Relaxed surfaces of Sc4HfN4 (R-3m)

Miller indices refer to the conventional cell with roughly a = 3.2 Å, c = 39.4 Å. A slab's termination, or an adsorbate's site, needn't be the most stable one. Unless it was free, the lattice is the bulk crystal's, which may come from another functional.

A (0001) slab (1 Hf, 4 N and 4 Sc atoms), relaxed in RPBE:
9
Lattice="3.2344 0 0 -1.6172 2.801 0 0 0 25.2865" pbc="T T F"
Sc 0 0 7.475
N 0 1.867 8.672
Sc 1.617 0.934 9.992
N 0 0 11.376
Hf 0 1.867 12.643
N 1.617 0.934 13.911
Sc 0 0 15.295
N 0 1.867 16.614
Sc 1.617 0.934 17.811

A (0001) slab with N added as an adsorbate (3 Hf, 13 N and 12 Sc atoms), relaxed in RPBE with the first 18 atoms held:
28
Lattice="0 5.6021 0 -4.8515 2.801 0 0 0 25.2865" pbc="T T F"
Sc 0 0 6.225
Sc -1.617 2.801 6.225
Sc -3.234 5.602 6.225
N -3.234 1.867 7.422
N 0 1.867 7.422
N -1.617 4.668 7.422
Sc -1.617 0.934 8.742
Sc -3.234 3.735 8.742
Sc 0 3.735 8.742
N 0 0 10.126
N -1.617 2.801 10.126
N -3.234 5.602 10.126
Hf -3.234 1.867 11.393
Hf 0 1.867 11.393
Hf -1.617 4.668 11.393
N -1.617 0.934 12.661
N -3.234 3.735 12.661
N 0 3.735 12.661
Sc 0 0 13.987
Sc -1.617 2.801 14.07
Sc -3.234 5.602 14.07
N -3.245 1.873 15.336
N 0 1.855 15.336
N -1.607 4.675 15.336
Sc -1.494 0.863 16.594
Sc -3.357 3.664 16.593
Sc 0 3.876 16.593
N -4.851 2.801 17.635

A (0001) slab with O added as an adsorbate (3 Hf, 12 N, 1 O and 12 Sc atoms), relaxed in r2SCAN with the first 18 atoms held:
28
Lattice="0 5.5428 0 -4.8002 2.7714 0 0 0 25.1837" pbc="T T F"
Sc 0 0 6.216
Sc -1.6 2.771 6.216
Sc -3.2 5.543 6.216
N -3.2 1.848 7.419
N 0 1.848 7.419
N -1.6 4.619 7.419
Sc -1.6 0.924 8.712
Sc -3.2 3.695 8.712
Sc 0 3.695 8.712
N 0 0 10.089
N -1.6 2.771 10.089
N -3.2 5.543 10.089
Hf -3.2 1.848 11.342
Hf 0 1.848 11.342
Hf -1.6 4.619 11.342
N -1.6 0.924 12.595
N -3.2 3.695 12.595
N 0 3.695 12.595
Sc 0 0 13.935
Sc -1.6 2.772 13.996
Sc -3.2 5.543 13.996
N 0 1.827 15.241
N -3.218 1.858 15.241
N -1.582 4.63 15.241
Sc -1.512 0.873 16.513
Sc -3.289 3.644 16.514
Sc 0 3.798 16.514
O 0 0 17.498

A (0001) slab with O added as an adsorbate (4 Hf, 16 N, 1 O and 16 Sc atoms), relaxed in RPBE with the first 20 atoms held:
37
Lattice="6.4687 0 0 -3.2344 5.6021 0 0 0 25.2865" pbc="T T F"
Sc 0 0 6.225
Sc 3.234 0 6.225
Sc -1.617 2.801 6.225
Sc 1.617 2.801 6.225
N 0 1.867 7.422
N 3.234 1.867 7.422
N -1.617 4.668 7.422
N 1.617 4.668 7.422
Sc 1.617 0.934 8.742
Sc 4.852 0.934 8.742
Sc 0 3.735 8.742
Sc 3.234 3.735 8.742
N 0 0 10.126
N 3.234 0 10.126
N -1.617 2.801 10.126
N 1.617 2.801 10.126
Hf 0 1.867 11.393
Hf 3.234 1.867 11.393
Hf -1.617 4.668 11.393
Hf 1.617 4.668 11.393
N 1.617 0.934 12.668
N 4.852 0.934 12.668
N 0 3.734 12.668
N 3.234 3.735 12.66
Sc 3.234 0 14.013
Sc 0 0.023 14.061
Sc -1.597 2.789 14.061
Sc 1.597 2.789 14.061
N 0 1.867 15.363
N 3.234 1.882 15.352
N -1.63 4.661 15.352
N 1.63 4.661 15.352
Sc 3.234 3.735 16.508
Sc 1.685 0.895 16.632
Sc 4.783 0.894 16.633
Sc 0 3.812 16.632
O 3.234 0 17.612
